Relaxed structures: P-4m2 AlInAs2(100) [zincblende (110)] on Pnma BaCu2S2(001)

3 cells of AlInAs2(100) on 2 of BaCu2S2(001), with [010] along [010]; the film is strained by +3.9% and −3.3% in the plane and −0.8% along its normal. The learned potential PET-MAD placed the film on the substrate, for up to three pairs of terminations. DFT then relaxed up to 6 Å on each side of the interface, with the rest of the substrate held and the rest of the film rigid, and the same atoms of each slab alone.

The interface (18 Al, 36 As, 20 Ba, 40 Cu, 18 In and 40 S atoms), relaxed in r2SCAN+rVV10:
172
Lattice="4.003 0 0 0 18.377 0 0 0 64" pbc="T T F"
S 3 9.13 7.537
S 3 18.319 7.537
Ba 0.998 2.215 7.659
Ba 0.998 11.403 7.659
Ba 0.999 7.1 8.893
Ba 0.999 16.288 8.893
S 3.006 4.504 9.034
S 3.006 13.692 9.034
Cu 3.004 0.512 9.754
Cu 3.004 9.7 9.754
Cu 1.002 3.898 10.356
Cu 1.002 13.087 10.356
S 1.002 1.521 10.494
S 1.002 10.709 10.494
Cu 3.002 5.357 11.247
S 3.004 7.747 11.223
Cu 3.002 14.546 11.247
S 3.004 16.935 11.223
Cu 1.003 8.623 12.022
Cu 1.003 17.812 12.022
S 1.002 4.799 12.559
S 1.002 13.988 12.559
Ba 3.003 2.248 12.677
Ba 3.003 11.437 12.677
Ba 3.002 6.801 14.157
Ba 3.002 15.99 14.157
S 1.001 0.178 14.254
S 1.001 9.367 14.254
Cu 1.001 4.082 14.819
Cu 1.001 13.271 14.819
Cu 3.002 0.754 15.529
Cu 3.002 9.942 15.529
S 3.002 3.15 15.564
S 3.002 12.338 15.564
S 1.001 6.039 16.4
Cu 1.001 8.435 16.435
S 1.001 15.227 16.4
Cu 1.001 17.623 16.435
Cu 3.002 5.107 17.146
Cu 3.002 14.295 17.146
S 3.002 9.011 17.711
S 3.002 18.199 17.711
Ba 1.001 2.387 17.808
Ba 1.001 11.576 17.808
Ba 1.001 6.981 19.317
Ba 1.001 16.17 19.317
S 3.002 4.416 19.414
S 3.002 13.605 19.414
Cu 3.002 0.512 19.979
Cu 3.002 9.701 19.979
S 1.001 1.445 20.724
Cu 1.001 3.841 20.69
S 1.001 10.633 20.724
Cu 1.001 13.029 20.69
Cu 3.002 5.348 21.595
S 3.002 7.744 21.56
Cu 3.002 14.536 21.595
S 3.002 16.932 21.56
Cu 1.001 8.676 22.306
Cu 1.001 17.865 22.306
S 1.001 4.772 22.871
S 1.001 13.961 22.871
Ba 3.002 2.207 22.968
Ba 3.002 11.396 22.968
Ba 3.002 6.801 24.477
Ba 3.002 15.99 24.477
S 1.001 0.178 24.574
S 1.001 9.367 24.574
Cu 1.001 4.082 25.139
Cu 1.001 13.271 25.139
Cu 3.002 0.754 25.85
Cu 3.002 9.942 25.85
S 3.002 3.15 25.885
S 3.002 12.338 25.885
S 1.001 6.039 26.721
S 1.001 15.227 26.721
Cu 1.001 8.435 26.755
Cu 1.001 17.623 26.755
Cu 3.007 14.239 27.382
Cu 3 5.123 27.483
S 3.031 18.198 28.046
Ba 0.995 2.433 28.093
S 2.97 9.021 28.061
Ba 1.005 11.609 28.245
Ba 0.968 6.978 29.59
S 2.989 13.614 29.598
S 2.924 4.393 29.744
Ba 1.115 16.084 29.666
Cu 3.059 0.765 30.212
Cu 2.886 9.505 30.526
S 1.053 1.445 30.949
S 0.865 10.273 31.239
Cu 3.509 12.104 31.186
Cu 0.912 3.716 31.313
Cu 2.975 5.168 31.905
S 3.021 7.561 31.97
Cu 2.373 13.951 32.317
S 0.406 14.977 32.35
Cu 0.388 0.158 32.567
Cu 1.006 6.609 32.698
Al 0.731 10.598 33.574
As 2.725 11.961 33.613
Al 0.37 4.029 33.728
As 2.49 17.863 33.746
Al 0.493 16.387 34.038
As 2.332 5.325 34.289
As 0.642 9.099 35.645
In 2.443 1.05 35.816
As 0.432 2.699 35.826
In 2.646 7.45 35.816
In 2.648 13.399 35.81
As 0.633 15.038 36.032
Al 0.52 4.207 37.827
As 2.53 5.675 37.818
Al 0.581 10.342 37.838
As 2.58 11.755 37.863
As 2.544 17.884 37.915
Al 0.55 16.487 37.961
In 2.551 1.143 39.927
As 0.551 2.83 39.929
In 2.551 7.269 39.927
As 0.551 8.955 39.929
In 2.551 13.394 39.927
As 0.551 15.081 39.929
Al 0.552 4.209 41.983
As 2.554 5.63 41.981
Al 0.552 10.334 41.983
As 2.554 11.756 41.981
Al 0.552 16.46 41.983
As 2.554 17.882 41.981
In 2.551 1.143 44.035
As 0.551 2.83 44.036
In 2.551 7.269 44.035
As 0.551 8.955 44.036
In 2.551 13.394 44.035
As 0.551 15.081 44.036
Al 0.552 4.209 46.09
As 2.554 5.63 46.088
Al 0.552 10.334 46.09
As 2.554 11.756 46.088
Al 0.552 16.46 46.09
As 2.554 17.882 46.088
In 2.551 1.143 48.142
As 0.551 2.83 48.144
In 2.551 7.269 48.142
As 0.551 8.955 48.144
In 2.551 13.394 48.142
As 0.551 15.081 48.144
Al 0.552 4.209 50.197
As 2.554 5.63 50.196
Al 0.552 10.334 50.197
As 2.554 11.756 50.196
Al 0.552 16.46 50.197
As 2.554 17.882 50.196
In 2.557 1.158 52.22
In 2.557 7.284 52.22
In 2.557 13.409 52.22
As 0.557 2.857 52.264
As 0.557 8.983 52.264
As 0.557 15.108 52.264
As 2.562 5.637 54.303
As 2.562 11.762 54.303
As 2.562 17.888 54.303
Al 0.56 4.209 54.373
Al 0.56 10.335 54.373
Al 0.56 16.46 54.373
In 2.557 1.59 55.844
In 2.557 7.716 55.844
In 2.557 13.841 55.844
As 0.557 3.03 56.528
As 0.557 9.155 56.528
As 0.557 15.281 56.528

The strained slab of P-4m2 AlInAs2(100) [zincblende (110)] alone (18 Al, 36 As and 18 In atoms), relaxed in r2SCAN+rVV10:
72
Lattice="4.003 0 0 0 18.377 0 0 0 38.4" pbc="T T F"
As 2.527 5.78 7.665
As 2.53 11.907 7.667
As 2.532 18.032 7.666
Al 0.526 4.652 8.451
Al 0.529 10.778 8.453
Al 0.53 16.903 8.451
In 2.53 1.136 9.87
In 2.53 7.262 9.868
In 2.533 13.388 9.871
As 0.528 2.82 10.056
As 0.529 8.944 10.056
As 0.531 15.071 10.056
As 2.53 5.691 12.023
As 2.529 11.815 12.023
As 2.529 17.941 12.023
Al 0.529 4.246 12.091
Al 0.528 10.37 12.09
Al 0.527 16.496 12.09
In 2.525 1.164 14.116
As 0.525 2.851 14.117
In 2.525 7.29 14.116
As 0.525 8.977 14.117
In 2.525 13.416 14.116
As 0.525 15.102 14.117
Al 0.526 4.23 16.171
As 2.528 5.651 16.169
Al 0.526 10.356 16.171
As 2.528 11.777 16.169
Al 0.526 16.481 16.171
As 2.528 17.903 16.169
In 2.525 1.164 18.223
As 0.525 2.851 18.225
In 2.525 7.29 18.223
As 0.525 8.977 18.225
In 2.525 13.416 18.223
As 0.525 15.102 18.225
Al 0.526 4.23 20.278
As 2.528 5.651 20.277
Al 0.526 10.356 20.278
As 2.528 11.777 20.277
Al 0.526 16.481 20.278
As 2.528 17.903 20.277
In 2.525 1.164 22.33
As 0.525 2.851 22.332
In 2.525 7.29 22.33
As 0.525 8.977 22.332
In 2.525 13.416 22.33
As 0.525 15.102 22.332
Al 0.526 4.23 24.385
As 2.528 5.651 24.384
Al 0.526 10.356 24.385
As 2.528 11.777 24.384
Al 0.526 16.481 24.385
As 2.528 17.903 24.384
In 2.531 1.179 26.408
In 2.531 7.305 26.408
In 2.531 13.431 26.408
As 0.531 2.878 26.452
As 0.531 9.004 26.452
As 0.531 15.13 26.452
As 2.535 5.658 28.491
As 2.535 11.784 28.491
As 2.535 17.909 28.491
Al 0.534 4.23 28.561
Al 0.534 10.356 28.561
Al 0.534 16.482 28.561
In 2.531 1.611 30.032
In 2.531 7.737 30.032
In 2.531 13.863 30.032
As 0.531 3.051 30.716
As 0.531 9.176 30.716
As 0.531 15.302 30.716

The interface (18 Al, 36 As, 20 Ba, 40 Cu, 18 In and 40 S atoms), relaxed in r2SCAN+rVV10:
172
Lattice="4.003 0 0 0 18.377 0 0 0 64" pbc="T T F"
S 3 9.13 7.375
S 3 18.319 7.375
Ba 0.998 2.215 7.497
Ba 0.998 11.403 7.497
Ba 0.999 7.1 8.73
Ba 0.999 16.288 8.73
S 3.006 4.504 8.872
S 3.006 13.692 8.872
Cu 3.004 0.512 9.591
Cu 3.004 9.7 9.591
Cu 1.002 3.898 10.194
Cu 1.002 13.087 10.194
S 1.002 1.521 10.331
S 1.002 10.709 10.331
Cu 3.002 5.357 11.084
S 3.004 7.747 11.061
Cu 3.002 14.546 11.084
S 3.004 16.935 11.061
Cu 1.003 8.623 11.859
Cu 1.003 17.812 11.859
S 1.002 4.799 12.397
S 1.002 13.988 12.397
Ba 3.003 2.248 12.515
Ba 3.003 11.437 12.515
Ba 3.002 6.801 13.994
Ba 3.002 15.99 13.994
S 1.001 0.178 14.091
S 1.001 9.367 14.091
Cu 1.001 4.082 14.656
Cu 1.001 13.271 14.656
Cu 3.002 0.754 15.367
S 3.002 3.15 15.402
Cu 3.002 9.942 15.367
S 3.002 12.338 15.402
S 1.001 6.039 16.238
S 1.001 15.227 16.238
Cu 1.001 8.435 16.272
Cu 1.001 17.623 16.272
Cu 3.002 5.107 16.983
Cu 3.002 14.295 16.983
S 3.002 9.011 17.548
S 3.002 18.199 17.548
Ba 1.001 2.387 17.645
Ba 1.001 11.576 17.645
Ba 1.001 6.981 19.154
Ba 1.001 16.17 19.154
S 3.002 4.416 19.251
S 3.002 13.605 19.251
Cu 3.002 0.512 19.816
Cu 3.002 9.701 19.816
Cu 1.001 3.841 20.527
Cu 1.001 13.029 20.527
S 1.001 1.445 20.562
S 1.001 10.633 20.562
Cu 3.002 5.348 21.433
S 3.002 7.744 21.398
Cu 3.002 14.536 21.433
S 3.002 16.932 21.398
Cu 1.001 8.676 22.143
Cu 1.001 17.865 22.143
S 1.001 4.772 22.708
S 1.001 13.961 22.708
Ba 3.002 2.207 22.805
Ba 3.002 11.396 22.805
Ba 3.002 6.801 24.314
Ba 3.002 15.99 24.314
S 1.001 0.178 24.412
S 1.001 9.367 24.412
Cu 1.001 4.082 24.976
Cu 1.001 13.271 24.976
Cu 3.002 0.754 25.687
S 3.002 3.15 25.722
Cu 3.002 9.942 25.687
S 3.002 12.338 25.722
S 1.001 6.039 26.558
Cu 1.001 8.435 26.593
S 1.001 15.227 26.558
Cu 1.001 17.623 26.593
Cu 2.999 14.305 27.345
Cu 3.005 5.294 27.423
S 3.021 9.012 27.822
S 2.993 18.179 27.79
Ba 1 2.498 27.858
Ba 1.009 11.504 27.995
Ba 0.914 16.245 29.522
S 3.028 4.536 29.636
Ba 1.065 7.178 29.574
S 2.991 13.585 29.609
Cu 3.004 0.805 29.828
S 1.038 1.466 30.667
Cu 1.044 3.854 30.832
Cu 0.993 12.956 30.762
S 1.144 10.668 31.198
Cu 3.146 9.762 31.403
Cu 3.089 14.29 31.81
Cu 3.007 5.169 31.921
Cu 3.965 18.371 31.911
S 3.123 7.579 32.031
S 2.746 16.515 31.965
Cu 1.075 6.757 33.078
In 0.939 3.715 33.364
In 1.421 11.36 33.719
As 3.428 13.012 33.727
As 3.561 1.059 34.003
In 1.594 17.671 34.009
As 3.058 5.992 34.38
As 1.391 9.524 35.641
Al 3.388 8.063 35.774
Al 3.412 14.298 35.819
As 1.418 15.743 35.791
As 1.54 3.494 35.977
Al 3.553 2.075 36.173
In 1.424 11.173 37.811
As 3.454 6.851 37.938
As 3.429 12.897 37.886
In 1.433 17.299 37.897
In 1.453 5.19 37.959
As 3.439 0.574 38.059
Al 3.445 2.061 39.978
As 1.445 3.483 39.977
Al 3.445 8.187 39.978
As 1.445 9.609 39.977
Al 3.445 14.313 39.978
As 1.445 15.734 39.977
As 3.444 0.682 42.032
In 1.442 5.121 42.03
As 3.444 6.808 42.032
In 1.442 11.247 42.03
As 3.444 12.934 42.032
In 1.442 17.373 42.03
Al 3.445 2.061 44.086
As 1.445 3.483 44.084
Al 3.445 8.187 44.086
As 1.445 9.609 44.084
Al 3.445 14.313 44.086
As 1.445 15.734 44.084
As 3.444 0.682 46.139
In 1.442 5.121 46.137
As 3.444 6.808 46.139
In 1.442 11.247 46.137
As 3.444 12.934 46.139
In 1.442 17.373 46.137
Al 3.445 2.061 48.193
As 1.445 3.483 48.191
Al 3.445 8.187 48.193
As 1.445 9.609 48.191
Al 3.445 14.313 48.193
As 1.445 15.734 48.191
As 3.444 0.682 50.246
In 1.442 5.121 50.245
As 3.444 6.808 50.246
In 1.442 11.247 50.245
As 3.444 12.934 50.246
In 1.442 17.373 50.245
Al 3.447 2.08 52.274
As 1.447 3.515 52.33
Al 3.447 8.205 52.274
As 1.447 9.641 52.33
Al 3.447 14.331 52.274
As 1.447 15.767 52.33
As 3.453 0.656 54.298
As 3.453 6.782 54.298
As 3.453 12.908 54.298
In 1.452 5.096 54.481
In 1.452 11.222 54.481
In 1.452 17.347 54.481
Al 3.447 2.47 55.914
Al 3.447 8.596 55.914
Al 3.447 14.722 55.914
As 1.447 3.6 56.674
As 1.447 9.726 56.674
As 1.447 15.851 56.674

The strained slab of P-4m2 AlInAs2(100) [zincblende (110)] alone (18 Al, 36 As and 18 In atoms), relaxed in r2SCAN+rVV10:
72
Lattice="4.003 0 0 0 18.377 0 0 0 38.4" pbc="T T F"
As 3.456 0.844 7.686
As 3.454 6.968 7.684
As 3.455 13.092 7.689
In 1.452 5.527 8.37
In 1.452 11.65 8.37
In 1.452 17.78 8.372
Al 3.457 2.023 9.842
Al 3.457 8.147 9.842
Al 3.457 14.276 9.844
As 1.454 3.452 9.912
As 1.455 9.575 9.912
As 1.455 15.703 9.911
As 3.453 0.67 11.954
In 1.451 5.097 11.994
As 3.454 6.797 11.953
In 1.451 11.221 11.994
As 3.454 12.922 11.953
In 1.45 17.348 11.995
Al 3.449 2.021 14.02
As 1.448 3.443 14.018
Al 3.449 8.147 14.02
As 1.448 9.569 14.018
Al 3.449 14.273 14.02
As 1.448 15.694 14.018
As 3.448 0.642 16.074
In 1.445 5.081 16.072
As 3.448 6.768 16.074
In 1.445 11.207 16.072
As 3.448 12.894 16.074
In 1.445 17.333 16.072
Al 3.449 2.021 18.127
As 1.448 3.443 18.126
Al 3.449 8.147 18.127
As 1.448 9.569 18.126
Al 3.449 14.273 18.127
As 1.448 15.694 18.126
As 3.448 0.642 20.181
In 1.445 5.081 20.179
As 3.448 6.768 20.181
In 1.445 11.207 20.179
As 3.448 12.894 20.181
In 1.445 17.333 20.179
Al 3.449 2.021 22.235
As 1.448 3.443 22.233
Al 3.449 8.147 22.235
As 1.448 9.569 22.233
Al 3.449 14.273 22.235
As 1.448 15.694 22.233
As 3.448 0.642 24.288
In 1.445 5.081 24.286
As 3.448 6.768 24.288
In 1.445 11.207 24.286
As 3.448 12.894 24.288
In 1.445 17.333 24.286
Al 3.451 2.04 26.315
Al 3.451 8.165 26.315
Al 3.451 14.291 26.315
As 1.45 3.475 26.371
As 1.45 9.601 26.371
As 1.45 15.726 26.371
As 3.457 0.616 28.34
As 3.457 6.742 28.34
As 3.457 12.868 28.34
In 1.456 5.056 28.522
In 1.456 11.181 28.522
In 1.456 17.307 28.522
Al 3.451 2.43 29.956
Al 3.451 8.556 29.956
Al 3.451 14.681 29.956
As 1.451 3.56 30.716
As 1.451 9.685 30.716
As 1.451 15.811 30.716

The interface (18 Al, 36 As, 20 Ba, 40 Cu, 18 In and 40 S atoms), relaxed in r2SCAN+rVV10:
172
Lattice="4.003 0 0 0 18.377 0 0 0 64" pbc="T T F"
S 1 0.087 7.481
Ba 2.999 7.014 7.486
S 1 9.276 7.481
Ba 2.999 16.203 7.486
Cu 3.001 1.103 7.828
Cu 3.001 10.291 7.828
Cu 1.006 4.193 8.344
Cu 1.006 13.382 8.344
S 3.007 3.264 8.377
S 3.007 12.452 8.377
S 0.997 6.113 9.593
S 0.997 15.301 9.593
Cu 0.997 8.554 9.673
Cu 0.997 17.742 9.673
Cu 2.999 5.127 10.335
Cu 2.999 14.316 10.335
Ba 1.001 2.31 10.892
S 3.002 9.028 10.898
Ba 1.001 11.499 10.892
S 3.002 18.216 10.898
Ba 1.001 6.981 12.453
Ba 1.001 16.17 12.453
S 3.002 4.416 12.55
S 3.002 13.605 12.55
Cu 3.002 0.512 13.114
Cu 3.002 9.701 13.114
Cu 1.001 3.841 13.825
Cu 1.001 13.029 13.825
S 1.001 1.445 13.86
S 1.001 10.633 13.86
Cu 3.002 5.348 14.731
S 3.002 7.744 14.696
Cu 3.002 14.536 14.731
S 3.002 16.932 14.696
Cu 1.001 8.676 15.442
Cu 1.001 17.865 15.442
S 1.001 4.772 16.007
S 1.001 13.961 16.007
Ba 3.002 2.207 16.104
Ba 3.002 11.396 16.104
Ba 3.002 6.801 17.613
Ba 3.002 15.99 17.613
S 1.001 0.178 17.71
S 1.001 9.367 17.71
Cu 1.001 4.082 18.275
Cu 1.001 13.271 18.275
Cu 3.002 0.754 18.986
S 3.002 3.15 19.02
Cu 3.002 9.942 18.986
S 3.002 12.338 19.02
S 1.001 6.039 19.856
Cu 1.001 8.435 19.891
S 1.001 15.227 19.856
Cu 1.001 17.623 19.891
Cu 3.002 5.107 20.602
Cu 3.002 14.295 20.602
S 3.002 9.011 21.167
S 3.002 18.199 21.167
Ba 1.001 2.387 21.264
Ba 1.001 11.576 21.264
Ba 1.001 6.981 22.773
Ba 1.001 16.17 22.773
S 3.002 4.416 22.87
S 3.002 13.605 22.87
Cu 3.002 0.512 23.435
Cu 3.002 9.701 23.435
Cu 1.001 3.841 24.146
Cu 1.001 13.029 24.146
S 1.001 1.445 24.181
S 1.001 10.633 24.181
S 3.002 7.744 25.017
S 3.002 16.932 25.017
Cu 3.002 5.348 25.052
Cu 3.002 14.536 25.052
Cu 1.001 8.676 25.762
Cu 1.001 17.865 25.762
S 1.001 4.772 26.327
S 1.001 13.961 26.327
Ba 3.002 2.207 26.424
Ba 3.002 11.396 26.424
Ba 2.985 6.766 28.049
S 1.032 9.317 27.988
Ba 3.087 15.916 27.981
S 0.973 0.106 28.079
Cu 0.929 4.021 28.543
Cu 1.079 13.326 28.692
Cu 3.049 9.798 29.089
S 2.922 3.121 29.243
Cu 3.046 0.75 29.279
S 3.082 12.358 29.279
S 0.954 5.753 30.319
Cu 1.236 17.552 30.259
S 1.157 15.267 30.385
S 3.043 8.792 31.208
Ba 1.095 11.185 31.198
Cu 3.16 15.686 31.381
Cu 2.95 6.146 31.546
Cu 1.033 7.755 31.509
S 2.456 0.551 31.624
Ba 0.755 2.95 31.604
As 3.786 16.551 33.563
Al 1.821 17.96 33.59
As 3.229 4.934 33.695
Al 1.244 6.335 33.739
As 3.273 11.361 33.869
Al 1.278 12.451 34.676
As 1.469 1.415 35.559
In 3.441 3.136 35.729
In 3.364 9.439 35.735
As 1.361 7.781 35.752
In 3.519 15.649 35.923
As 1.505 14.064 36.334
Al 1.45 0.293 37.828
As 3.45 4.853 37.795
Al 1.44 6.325 37.849
As 3.491 10.97 37.889
As 3.45 17.264 37.956
Al 1.498 12.372 38.057
As 1.46 1.598 39.962
In 3.46 3.285 39.961
As 1.46 7.724 39.962
In 3.46 9.411 39.961
As 1.46 13.85 39.962
In 3.46 15.536 39.961
Al 1.461 0.219 42.016
As 3.463 4.923 42.014
Al 1.461 6.345 42.016
As 3.463 11.049 42.014
Al 1.461 12.471 42.016
As 3.463 17.175 42.014
As 1.46 1.598 44.07
In 3.46 3.285 44.068
As 1.46 7.724 44.07
In 3.46 9.411 44.068
As 1.46 13.85 44.07
In 3.46 15.536 44.068
Al 1.461 0.219 46.123
As 3.463 4.923 46.122
Al 1.461 6.345 46.123
As 3.463 11.049 46.122
Al 1.461 12.471 46.123
As 3.463 17.175 46.122
As 1.46 1.598 48.177
In 3.46 3.285 48.175
As 1.46 7.724 48.177
In 3.46 9.411 48.175
As 1.46 13.85 48.177
In 3.46 15.536 48.175
Al 1.461 0.219 50.23
As 3.463 4.923 50.229
Al 1.461 6.345 50.23
As 3.463 11.049 50.229
Al 1.461 12.471 50.23
As 3.463 17.175 50.229
As 1.466 1.571 52.297
In 3.466 3.27 52.253
As 1.466 7.697 52.297
In 3.466 9.396 52.253
As 1.466 13.822 52.297
In 3.466 15.521 52.253
As 3.471 4.917 54.336
As 3.471 11.043 54.336
As 3.471 17.168 54.336
Al 1.47 0.219 54.407
Al 1.47 6.345 54.407
Al 1.47 12.47 54.407
In 3.466 2.838 55.877
In 3.466 8.964 55.877
In 3.466 15.089 55.877
As 1.466 1.399 56.561
As 1.466 7.524 56.561
As 1.466 13.65 56.561
